Relaxed structures: amorphous SiO2/HfO2 with an oxide layer of 50% P and 50% Sc

Each slab has the added oxide between SiO2 below and HfO2 above. Learned potentials melted, quenched and relaxed it. DFT then relaxed only its middle, for up to 12 steps.

A slab (Hf24O112P4Sc4Si24), relaxed in r2SCAN:
168
Lattice="10.5 0 0 0 10.5 0 0 0 29" pbc="T T F"
O 2.104 0.169 5.134
O 1.002 2.716 5.071
O 2.278 7.878 5.093
O 9.487 4.816 5.188
O 1.642 5.239 5.2
O 3.65 2.209 5.336
O 10.461 9.365 5.396
Si 0.465 4.179 5.613
Si 2.14 1.703 5.686
Si 1.547 9.244 5.675
O 7.857 9.764 5.742
O 6.905 5.936 5.836
O 4.192 6.049 5.778
Si 2.596 6.413 5.798
O 9.032 7.354 5.779
O 5.622 3.816 5.935
Si 8.516 5.862 6.049
O 6.033 1.217 6.108
Si 9.152 8.893 6.207
Si 4.952 2.414 6.284
Si 5.515 5.344 6.451
Si 6.982 0.121 6.81
O 0.287 3.91 7.203
O 2.01 1.713 7.322
O 1.738 9.137 7.278
O 2.138 6.531 7.353
O 8.753 5.523 7.613
O 6.092 9.52 7.64
O 8.085 0.843 7.794
O 4.447 2.524 7.834
O 9.304 9.105 7.843
O 5.449 5.414 8.087
O 3.814 0.083 8.202
Si 2.284 7.912 8.175
Si 9.769 4.477 8.304
Si 3.244 1.565 8.364
O 3.886 8.082 8.424
Si 4.805 9.402 8.611
Si 8.81 10.29 8.841
O 8.9 3.269 8.899
O 0.09 5.273 9.467
O 1.493 8.175 9.572
O 10.03 0.467 9.662
Si 5.636 5.121 9.702
O 2.861 1.95 9.85
O 6.481 3.704 9.929
O 7.789 9.831 10.011
O 5.303 9.256 10.121
Si 8.039 3.407 10.261
O 6.612 6.198 10.427
O 4.247 5.215 10.606
Si 9.939 5.625 10.895
Si 2.074 8.64 11.023
Si 6.622 9.383 11.039
O 8.456 2.064 11.102
O 8.758 4.575 11.115
Si 9.885 1.105 11.161
O 9.417 7.186 11.156
O 3.282 7.629 11.233
O 2.485 10.217 11.202
Si 2.355 1.351 11.252
O 0.82 1.813 11.434
Si 3.819 6.236 11.866
O 7.111 8.139 11.94
Si 6.708 6.57 12.042
O 0.494 5.851 12.131
O 0.92 8.395 12.14
O 6.111 10.441 12.168
O 3.34 2.111 12.332
O 9.415 0.216 12.377
P 10.356 7.303 12.478
O 5.927 2.537 12.581
O 5.187 6.673 12.615
Sc 7.727 1.055 12.978
O 7.347 5.524 13.07
O 2.93 5.845 13.142
P 4.559 2.389 13.277
O 9.767 7.47 13.788
O 0.263 3.299 13.948
O 4.464 3.643 14.115
O 3.765 8.67 14.098
Hf 5.299 9.824 14.089
O 4.575 1.132 14.179
Sc 6.596 4.035 14.179
O 7.411 9.88 14.171
O 7.793 2.356 14.472
Hf 3.377 6.904 14.833
P 0.667 3.15 15.336
O 1.819 1.967 15.426
Si 7.575 9.57 15.755
O 4.968 6.765 15.949
O 8.142 8.085 16.023
O 5.931 9.769 16.067
O 6.743 3.895 16.167
O 1.157 4.287 16.222
O 1.997 7.181 16.17
O 10.036 2.604 16.339
O 8.433 0.217 16.467
Hf 8.031 2.222 16.478
P 2.179 1.166 16.736
O 1.402 10.37 16.802
O 3.658 1.089 16.974
O 6.429 1.832 17.822
O 9.845 5.844 17.848
Hf 1.053 6.941 17.84
Hf 8.396 7.474 17.837
O 1.523 2.049 17.895
Hf 5.296 7.204 17.872
Sc 5.269 0.039 18.127
Hf 6.321 4.179 18.144
O 4.058 8.798 18.079
O 8.447 3.449 18.228
Hf 0.064 3.883 18.151
O 4.586 5.243 18.228
O 7.051 6.014 18.159
O 10.134 8.414 18.295
O 6.779 8.557 18.304
Sc 0.018 10.393 18.394
O 1.739 5.166 18.543
O 9.107 1.018 18.953
O 1.999 7.425 19.58
O 3.722 0.29 19.657
Hf 7.475 1.766 19.66
Hf 2.425 1.848 19.752
Hf 3.273 5.356 19.797
O 1.083 0.156 20.049
O 6.249 0.244 19.979
O 0.67 3.31 19.992
O 3.542 3.453 19.986
O 6.349 3.503 20.025
O 4.62 7.12 20.02
Hf 3.418 8.799 19.997
O 2.14 1.866 21.716
O 7.387 1.862 21.704
O 2.144 5.364 21.723
O 7.391 5.369 21.707
O 2.141 8.859 21.716
O 7.389 8.861 21.711
O 4.861 1.854 21.905
O 10.116 1.864 21.906
O 4.866 5.357 21.913
O 10.117 5.361 21.91
O 4.864 8.855 21.911
O 10.115 8.862 21.904
Hf 0.732 0.111 22.196
Hf 5.978 0.107 22.194
Hf 0.734 3.612 22.205
Hf 5.977 3.606 22.188
Hf 0.735 7.112 22.201
Hf 5.983 7.107 22.199
Hf 3.397 1.854 23.301
Hf 8.644 1.861 23.29
Hf 3.399 5.354 23.306
Hf 8.644 5.361 23.293
Hf 3.396 8.853 23.302
Hf 8.647 8.861 23.293
O 2.105 0.111 23.668
O 4.548 0.103 23.727
O 7.353 0.117 23.663
O 9.794 0.111 23.719
O 2.105 3.606 23.68
O 4.548 3.601 23.724
O 7.352 3.614 23.656
O 9.792 3.61 23.726
O 2.104 7.113 23.678
O 4.548 7.103 23.729
O 7.354 7.112 23.672
O 9.794 7.113 23.72

A slab (Hf24O112P4Sc4Si24), relaxed in r2SCAN:
168
Lattice="10.5 0 0 0 10.5 0 0 0 30" pbc="T T F"
O 3.56 4.599 5.491
O 1.228 3.155 5.694
O 6.222 5.467 5.745
O 5.62 2.829 5.817
O 1.014 5.761 5.844
O 0.452 0.403 6.088
Si 5.069 4.354 6.137
Si 2.032 4.522 6.143
O 6.392 0.08 6.202
O 8.871 6.285 6.159
O 6.923 8.059 6.266
O 0.21 8.219 6.349
Si 7.275 6.494 6.5
Si 10.4 6.647 6.645
Si 0.953 1.858 6.655
Si 6.131 1.59 6.769
Si 10.399 9.663 7.021
Si 7.186 9.444 7.081
O 8.786 9.761 7.191
O 2.431 1.623 7.264
O 7.603 1.926 7.328
O 10.278 2.245 7.709
O 4.848 4.446 7.744
O 2.263 4.556 7.755
O 5.017 1.381 7.923
O 8.531 4.134 8.084
O 7.056 6.276 8.091
Si 8.781 2.547 8.216
O 0.083 6.417 8.255
Si 3.51 1.493 8.456
O 0.661 9.747 8.467
O 6.623 9.384 8.616
Si 3.548 4.322 8.713
Si 7.683 5.137 9.022
O 3.064 0.186 9.266
O 3.448 2.837 9.361
Si 1.494 10.496 9.668
O 8.862 2.119 9.795
Si 10.245 6.201 9.791
O 0.895 1.455 10.034
O 6.712 4.239 9.984
O 3.558 5.296 9.964
O 8.668 5.974 10.015
Si 6.578 9.179 10.215
O 0.493 4.888 10.338
O 0.316 7.453 10.621
O 5.645 7.887 10.567
O 2.971 7.656 10.674
O 8.106 8.98 10.731
Si 10.049 1.787 10.886
O 5.958 10.462 11.034
O 1.459 9.688 11.057
Si 1.588 8.126 11.338
Si 6.378 3.734 11.509
Si 3.62 4.815 11.508
Si 4.362 7.673 11.525
O 9.702 0.408 11.655
O 4.731 3.664 11.68
O 6.902 2.225 11.857
O 10.351 3.016 11.937
Si 0.592 4.477 11.905
O 2.205 4.399 12.146
Si 8.838 9.591 12.053
O 4.321 6.139 12.234
Si 6.524 0.726 12.36
O 6.847 4.793 12.606
O 4.215 8.723 12.697
O 10.45 5.653 12.875
O 9.53 8.367 12.852
O 1.514 7.751 12.956
O 7.694 10.279 12.968
Si 0.006 7.198 13.499
O 5.621 0.852 13.728
Hf 5.514 5.1 14.081
O 5.092 3.128 14.362
Sc 3.556 8.062 14.422
O 3.452 4.902 14.655
O 5.143 6.985 14.784
P 5.787 1.911 14.882
O 10.248 7.273 15.08
O 7.144 2.176 15.43
O 0.21 10.05 15.379
O 2.441 0.677 15.629
O 6.77 5.071 15.561
O 2.342 6.862 15.637
O 4.19 9.418 15.733
O 7.459 7.94 15.949
O 4.852 1.315 16.024
O 0.408 2.031 16.019
P 3.032 5.498 15.988
P 0.913 0.609 16.201
Hf 9.107 8.849 16.274
P 3.779 0.226 16.358
O 1.864 4.694 16.632
Hf 6.08 6.775 16.676
O 4.203 5.673 16.939
O 8.342 10.47 16.947
Sc 7.691 3.852 16.978
Sc 0.54 6.446 16.955
O 9.74 4.779 17.102
Hf 0.552 3.333 17.646
O 0.965 0.233 17.669
O 3.623 0.202 17.823
O 9.72 7.83 17.875
O 6.834 5.409 17.996
O 6.698 2.564 18.181
O 1.917 6.973 18.258
O 2.306 2.489 18.414
O 9.314 2.481 18.409
O 5.766 7.684 18.524
Hf 7.903 0.812 18.653
O 6.124 0.155 19.377
Hf 2.191 0.424 19.432
O 0.629 4.118 19.621
O 8.744 9.891 19.746
Hf 6.092 5.811 19.796
O 1.017 9.296 19.849
O 4.566 4.26 19.887
Sc 5.817 2.562 19.971
Hf 2.357 7.732 19.96
Hf 9.585 8.208 19.964
O 3.63 9.434 19.996
Hf 2.644 3.402 20.123
Hf 5.543 8.925 20.066
Hf 9.188 3.45 20.223
O 7.529 4.455 20.295
O 3.894 1.745 20.465
O 4.339 6.951 20.547
O 7.619 7.177 20.483
O 1.033 1.661 20.551
O 7.836 1.883 20.556
O 0.614 6.889 20.622
O 2.448 2.977 22.178
O 5.951 2.98 22.175
O 9.442 2.983 22.179
O 2.464 8.226 22.171
O 5.958 8.229 22.171
O 9.45 8.231 22.177
O 2.453 0.451 22.367
O 5.957 0.454 22.366
O 9.455 0.453 22.369
O 2.456 5.699 22.37
O 5.957 5.701 22.373
O 9.456 5.705 22.38
Hf 0.704 1.567 22.66
Hf 4.205 1.568 22.655
Hf 7.705 1.572 22.658
Hf 0.709 6.814 22.66
Hf 4.208 6.817 22.657
Hf 7.705 6.82 22.663
Hf 2.454 4.231 23.763
Hf 5.953 4.231 23.763
Hf 9.452 4.232 23.767
Hf 2.459 9.479 23.756
Hf 5.957 9.482 23.755
Hf 9.456 9.483 23.76
O 0.698 2.935 24.133
O 4.203 2.937 24.13
O 7.697 2.939 24.136
O 0.713 8.185 24.127
O 4.212 8.188 24.128
O 7.702 8.19 24.135
O 0.706 0.126 24.186
O 4.206 0.13 24.18
O 7.708 0.132 24.183
O 0.708 5.377 24.193
O 4.202 5.38 24.188
O 7.703 5.382 24.192

A slab (Hf24O112P4Sc4Si24), relaxed in r2SCAN:
168
Lattice="10.5 0 0 0 10.5 0 0 0 29" pbc="T T F"
O 8.038 7.598 5.16
O 1.297 8.131 5.246
O 9.515 9.741 5.183
O 1.598 0.231 5.41
O 1.614 5.299 5.363
O 8.597 4.931 5.546
O 6.602 9.758 5.639
O 2.584 2.646 5.66
Si 0.568 9.525 5.743
Si 8.099 9.102 5.79
O 4.185 0.449 6.121
Si 8.619 6.443 6.124
Si 1.216 6.733 6.087
Si 2.69 1.112 6.243
O 0.085 3.268 6.158
Si 1.607 3.85 6.168
O 10.165 6.702 6.526
Si 9.147 3.828 6.622
O 7.977 2.748 6.787
Si 5.559 10.349 6.779
O 2.138 6.81 7.422
O 8.351 9.051 7.402
O 0.426 9.484 7.37
O 6.371 1.012 7.526
O 7.773 6.522 7.497
O 2.039 4.202 7.686
O 2.243 1.185 7.812
O 9.152 0.88 7.987
Si 7.746 1.691 7.983
O 5.19 9.317 8.011
O 9.245 4.48 8.13
Si 9.56 9.828 8.157
Si 2.451 5.575 8.434
Si 8.066 5.465 8.677
O 4.051 5.562 8.68
O 6.657 4.666 8.757
Si 2.408 1.138 9.366
O 7.524 2.061 9.555
Si 5.318 5.084 9.648
O 9.736 9.207 9.637
Si 4.923 9.784 9.56
O 3.867 0.505 9.678
O 1.574 5.704 9.808
O 1.205 0.267 9.932
O 2.122 2.59 9.986
O 8.449 6.219 10.024
O 4.37 8.476 10.355
O 6.236 10.38 10.425
O 4.664 3.872 10.53
Si 0.511 9.492 10.597
O 1.687 8.425 10.75
O 5.957 6.058 10.79
Si 7.048 1.261 10.872
Si 7.467 6.552 11.301
Si 1.579 5.751 11.451
Si 3.129 8.166 11.474
Si 1.911 2.729 11.586
O 7.316 8.088 11.663
O 6.09 2.173 11.79
O 2.939 6.59 11.826
O 8.337 1.035 11.892
Si 4.733 3.039 11.904
O 0.547 1.974 12.039
O 1.836 4.256 12.005
O 10.432 9.908 12.033
O 3.37 2.168 12.118
O 0.239 6.239 12.234
Si 9.932 0.874 12.458
O 8.153 5.661 12.483
Sc 5.73 8.946 12.486
O 3.681 9.031 12.674
O 4.909 3.935 13.284
Si 9.532 5.918 13.347
O 5.813 0.126 13.489
O 9.679 0.919 14.021
O 9.956 4.434 14.028
O 5.765 7.543 13.957
Hf 7.501 1.012 14.343
O 9.271 7.041 14.441
P 4.239 3.776 14.697
O 3.108 4.884 14.684
O 3.527 2.458 14.788
O 2.343 0.106 14.91
Hf 4.233 0.465 15.061
O 8.286 2.944 15.142
O 3.526 7.264 15.078
O 7.799 9.89 15.223
P 5.083 7.63 15.288
O 5.995 1.731 15.38
P 9.566 3.735 15.396
Sc 0.609 0.562 15.563
P 2.8 6.032 15.74
O 5.17 4.084 15.831
O 1.322 6.165 15.775
O 4.992 9.08 15.792
O 0.143 2.707 15.903
Sc 8.694 8.282 15.907
O 5.724 6.711 16.294
O 10.319 9.352 16.255
O 9.522 4.828 16.455
O 4.379 0.783 17.071
O 3.465 5.797 17.066
Hf 5.693 2.384 17.256
O 7.259 8.382 17.522
O 0.879 0.748 17.641
O 6.884 0.864 17.82
O 6.877 4.1 17.775
O 1.643 4.179 17.762
Hf 0.447 5.904 17.789
Sc 5.64 9.638 17.797
O 1.636 7.686 17.857
Hf 5.381 5.514 18.005
O 9.592 7.42 18.099
Hf 0.455 2.621 18.211
Hf 0.436 9.305 18.236
O 4.433 3.614 18.373
O 4.469 8.341 18.567
O 9.135 2.258 18.908
O 9.86 4.675 18.992
Hf 7.997 7.936 19.276
O 9.273 9.677 19.322
Hf 8.049 4.078 19.405
Hf 2.835 4.266 19.435
Hf 2.897 7.659 19.442
Hf 7.939 0.744 19.488
O 7.021 6.026 19.548
O 4.177 5.881 19.571
O 1.565 2.651 19.849
O 1.58 5.941 19.767
O 6.73 9.515 19.845
O 1.631 9.272 19.871
O 6.823 2.468 19.96
O 2.755 0.723 21.534
O 8.006 0.723 21.538
O 2.753 4.223 21.536
O 8.005 4.223 21.54
O 2.756 7.723 21.533
O 8.007 7.722 21.539
O 0.227 0.723 21.727
O 5.478 0.723 21.731
O 0.225 4.224 21.731
O 5.475 4.221 21.73
O 0.227 7.723 21.73
O 5.48 7.722 21.73
Hf 1.341 2.474 22.018
Hf 6.593 2.473 22.023
Hf 1.341 5.974 22.017
Hf 6.592 5.971 22.021
Hf 1.343 9.473 22.015
Hf 6.594 9.472 22.02
Hf 4.006 0.721 23.12
Hf 9.258 0.721 23.122
Hf 4.005 4.22 23.121
Hf 9.256 4.222 23.125
Hf 4.006 7.721 23.118
Hf 9.256 7.722 23.123
O 2.71 2.474 23.493
O 5.152 2.472 23.548
O 7.962 2.475 23.498
O 10.404 2.471 23.544
O 2.709 5.977 23.491
O 5.151 5.97 23.543
O 7.96 5.974 23.497
O 10.403 5.973 23.545
O 2.711 9.476 23.49
O 5.152 9.471 23.543
O 7.961 9.475 23.496
O 10.404 9.473 23.543

A slab (Hf24O112P4Sc4Si24), relaxed in r2SCAN:
168
Lattice="10.5 0 0 0 10.5 0 0 0 30" pbc="T T F"
O 6.117 7.909 5.539
O 3.55 8.438 5.478
O 8.722 7.001 5.71
O 0.806 8.001 5.672
O 2.307 5.9 5.919
O 5.354 0.035 6.137
Si 2.321 7.546 6.1
O 6.654 5.325 6.18
Si 4.986 8.916 6.164
Si 7.18 6.887 6.27
O 6.625 2.439 6.542
Si 10.06 7.42 6.576
O 7.717 10.283 7.006
Si 6.469 0.862 7.062
O 0.992 3.598 7.113
Si 6.401 3.985 7.123
Si 1.484 5.181 7.167
O 0.138 6.085 7.337
O 9.618 8.591 7.628
O 4.889 4.062 7.692
O 2.421 7.739 7.715
O 7.299 7.582 7.756
O 4.834 8.659 7.771
Si 8.091 9.01 7.993
O 7.447 4.266 8.322
Si 1.266 2.675 8.448
O 2.571 5.163 8.393
O 0.709 1.144 8.56
O 2.889 2.609 8.639
Si 3.432 8.661 8.565
O 2.777 10.134 8.558
O 6.251 1.048 8.687
Si 3.678 4.028 8.759
Si 1.553 0.068 9.489
O 7.824 9.613 9.499
O 0.601 3.439 9.724
Si 7.755 4.481 9.876
O 8.97 5.559 9.947
O 0.6 9.328 9.895
Si 6.639 0.168 9.963
O 3.633 7.993 10.047
O 4.018 4.301 10.314
O 5.332 9.809 10.276
O 8.222 3.101 10.607
O 6.529 5.167 10.707
O 2.356 0.408 10.907
Si 4.809 8.522 11.034
O 6.752 1.16 11.211
Si 0.602 3.314 11.336
Si 9.528 5.907 11.42
O 10.376 7.252 11.35
O 6.025 7.578 11.4
Si 0.245 8.797 11.388
O 0.099 1.837 11.784
Si 3.481 4.207 11.849
Si 7.592 2.353 11.947
O 2.108 3.329 11.91
O 10.347 4.62 11.952
Si 6.614 6.184 11.984
O 9.632 9.807 11.975
Si 2.678 10.041 12.251
O 8.237 6.197 12.393
O 1.555 8.886 12.353
O 4.103 9.135 12.4
O 4.512 3.217 12.614
O 3.254 5.595 12.625
Si 9.819 0.731 12.738
O 7.18 3.548 12.905
O 8.427 1.43 12.983
O 5.99 5.957 13.432
O 2.869 0.461 13.522
O 5.529 1.145 13.992
Si 4.819 2.557 14.03
O 0.131 0.547 14.091
Sc 7.418 4.881 14.338
Sc 2.957 6.329 14.433
Sc 4.944 9.882 14.447
Hf 1.617 1.78 14.532
O 0.652 3.517 14.484
O 6.84 9.291 14.725
O 3.512 2.539 15.014
O 5.76 3.586 14.952
O 1.151 5.879 15.038
O 9.275 5.03 15.097
P 0.228 4.7 15.398
O 3.452 8.108 15.416
O 4.012 5.259 15.723
P 5.235 4.5 16.146
O 3.745 10.339 16.109
P 7.435 9.327 16.153
O 8.894 9.864 16.235
O 1.489 1.388 16.393
O 6.513 5.268 16.405
O 1.415 9.277 16.357
P 2.91 9.067 16.536
O 7.297 7.873 16.669
O 0.414 4.271 16.857
Sc 3.667 1.728 17
O 6.531 10.28 16.955
Hf 0.04 0.115 17.243
O 4.974 3.535 17.312
O 3.215 8.756 17.984
O 4.835 1.114 18.413
O 10.178 1.803 18.409
O 2.457 5.175 18.522
O 2.59 2.192 18.553
Hf 1.265 3.645 18.645
O 8.016 5.48 18.579
Hf 6.907 7.278 18.602
O 7.366 2.115 18.726
O 8.04 9.03 18.78
Hf 6.516 4.021 18.889
O 0.21 9.752 18.949
O 5.434 5.869 19.045
Hf 6.534 0.083 19.066
O 5.558 8.662 19.199
Hf 8.966 2.159 19.973
O 10.293 3.88 19.988
Hf 3.689 5.358 20.024
O 10.395 7.118 19.973
Hf 3.879 1.83 20.142
O 5.024 3.585 20.095
Hf 9.438 8.844 20.134
Hf 3.783 9.08 20.064
Hf 9.229 5.593 20.189
O 8.167 0.323 20.525
O 2.628 0.192 20.561
O 5.229 0.239 20.613
O 2.516 3.669 20.61
O 7.789 3.831 20.57
O 7.829 7.203 20.56
O 3.041 7.257 20.552
O 3.816 1.998 22.232
O 9.066 1.995 22.23
O 3.817 5.487 22.23
O 9.066 5.492 22.23
O 3.82 8.988 22.226
O 9.072 8.99 22.23
O 1.286 1.99 22.421
O 6.537 1.992 22.424
O 1.288 5.489 22.421
O 6.538 5.49 22.427
O 1.292 8.991 22.429
O 6.543 8.989 22.419
Hf 2.403 0.242 22.711
Hf 7.655 0.242 22.707
Hf 2.407 3.741 22.713
Hf 7.656 3.741 22.713
Hf 2.407 7.239 22.708
Hf 7.658 7.24 22.712
Hf 5.069 1.99 23.817
Hf 10.318 1.991 23.815
Hf 5.069 5.489 23.818
Hf 10.32 5.49 23.816
Hf 5.071 8.988 23.81
Hf 10.319 8.989 23.817
O 0.963 0.242 24.24
O 3.772 0.243 24.182
O 6.213 0.237 24.232
O 9.02 0.244 24.183
O 0.967 3.738 24.238
O 3.773 3.748 24.191
O 6.217 3.737 24.242
O 9.024 3.748 24.188
O 0.968 7.238 24.238
O 3.776 7.241 24.181
O 6.218 7.242 24.239
O 9.026 7.242 24.188

A slab (Hf24O112P4Sc4Si24), relaxed in r2SCAN:
168
Lattice="10.5 0 0 0 10.5 0 0 0 29" pbc="T T F"
O 10.174 3.996 5.036
O 0.719 6.55 5.103
O 10.313 9.225 5.196
O 7.575 3.194 5.337
O 9.475 1.37 5.427
O 2.319 4.42 5.414
O 6.128 1.006 5.513
Si 9.132 2.937 5.744
O 4.923 3.544 5.688
Si 0.816 5 5.668
Si 0.765 8.012 5.807
O 2.261 8.677 5.867
Si 6.217 2.586 6.015
O 4.152 6.164 5.956
Si 10.264 0.127 6.08
O 5.412 8.695 6.09
Si 3.755 4.588 6.187
O 3.888 0.28 6.267
O 1.303 0.606 6.296
Si 5.433 10.312 6.408
Si 2.505 10.096 6.669
Si 4.936 7.294 6.833
O 9.269 3.171 7.348
O 0.504 5.069 7.266
O 6.242 6.45 7.28
O 0.287 7.834 7.351
O 9.679 10.195 7.543
O 6.409 2.52 7.64
O 8.171 8.088 7.701
O 3.454 4.271 7.751
O 6.099 10.469 7.891
Si 9.75 4.507 8.133
O 4.032 7.667 8.137
Si 9.619 8.668 8.101
O 8.523 5.543 8.259
Si 7.463 6.754 8.273
O 2.544 9.824 8.261
Si 6.594 1.3 8.701
O 8.215 1.401 9.123
Si 3.239 8.658 9.174
Si 3.107 4.053 9.318
O 9.91 3.799 9.565
O 2.026 5.201 9.623
O 2.431 2.615 9.711
O 6.763 6.968 9.704
O 9.582 8.719 9.707
Si 9.214 2.383 10.02
O 2.188 7.771 10.02
O 5.868 1.543 10.107
O 4.413 4.314 10.274
O 4.148 9.382 10.34
O 10.424 6.46 10.5
O 0.024 1.64 10.603
Si 1.534 6.387 10.568
Si 1.555 2.102 11.023
Si 9.688 7.812 11.059
O 8.131 2.848 11.155
Si 6.748 6.963 11.314
Si 6.764 2.039 11.383
O 8.258 7.373 11.729
O 2.106 0.81 11.785
Si 5.042 4.379 11.779
O 6.179 5.537 11.843
O 5.699 8.05 11.901
Si 4.49 9.108 11.905
O 1.567 3.398 12.042
O 7.273 0.589 12.065
O 1.952 6.047 12.095
O 0.146 8.556 12.067
O 5.758 2.982 12.186
Si 2.245 4.635 12.831
Sc 1.37 9.815 12.832
O 3.865 4.53 12.883
O 3.241 8.83 12.875
O 5.117 10.35 12.939
P 6.61 0.191 13.412
O 7.119 9.467 14.114
O 6.614 1.462 14.22
O 1.616 4.668 14.324
O 10.355 10.111 14.274
Sc 4.008 9.512 14.869
O 2.138 10.223 14.999
P 0.677 10.105 15.547
O 8.915 6.957 15.716
O 4.188 7.864 15.707
O 7.96 4.494 15.937
P 1.488 4.73 15.879
O 6.563 6.783 15.978
O 5.045 0.342 16.116
Sc 7.67 8.872 16.076
Sc 6.738 1.662 16.2
P 7.816 5.963 16.243
O 0.24 3.903 16.26
O 1.2 6.183 16.273
O 0.557 8.777 16.321
O 8.085 0.262 16.456
O 0.352 0.739 16.505
O 2.772 4.145 16.455
Hf 10.259 7.245 17.414
Hf 4.857 7.284 17.454
O 6.294 8.877 17.529
O 5.567 2.419 17.722
O 8.122 2.285 17.804
Hf 9.423 3.936 17.842
O 5.683 5.329 17.796
O 8.277 5.98 17.798
O 8.905 8.889 17.939
Hf 4.445 0.463 18.036
O 3.094 2.009 18.023
O 3.553 9.129 18.048
Hf 9.467 0.578 18.066
Hf 4.141 3.986 18.149
O 3.338 5.941 18.165
O 0.151 5.357 18.578
O 10.493 2.468 18.687
O 0.853 7.702 18.986
O 0.74 0.105 19.138
O 5.931 0.4 19.361
O 5.794 7.405 19.435
Hf 7.24 8.964 19.378
Hf 1.753 1.927 19.471
Hf 6.831 2.299 19.472
Hf 6.842 5.675 19.52
Hf 1.887 5.892 19.503
Hf 2.147 9.148 19.497
O 8.401 0.39 19.841
O 2.712 3.916 19.774
O 5.579 3.881 19.827
O 8.244 3.978 19.778
O 3.16 0.427 19.997
O 8.248 7.316 20.032
O 3.052 7.437 20.123
O 1.884 2.163 21.606
O 7.135 2.165 21.61
O 1.876 5.649 21.609
O 7.126 5.649 21.61
O 1.883 9.152 21.608
O 7.135 9.152 21.608
O 4.41 2.158 21.803
O 9.659 2.154 21.8
O 4.402 5.657 21.809
O 9.652 5.651 21.805
O 9.659 9.149 21.797
O 4.405 9.153 21.804
Hf 3.294 0.407 22.092
Hf 8.545 0.401 22.09
Hf 3.288 3.905 22.095
Hf 8.535 3.901 22.096
Hf 3.289 7.404 22.096
Hf 8.54 7.4 22.093
Hf 0.626 2.154 23.188
Hf 5.877 2.157 23.193
Hf 0.621 5.649 23.192
Hf 5.872 5.654 23.196
Hf 0.625 9.149 23.188
Hf 5.875 9.154 23.19
O 1.917 0.406 23.557
O 4.728 0.405 23.618
O 7.168 0.406 23.557
O 9.978 0.399 23.615
O 1.912 3.903 23.566
O 4.721 3.905 23.625
O 7.162 3.905 23.571
O 9.971 3.901 23.622
O 1.913 7.402 23.563
O 4.724 7.409 23.626
O 7.165 7.402 23.561
O 9.974 7.402 23.621
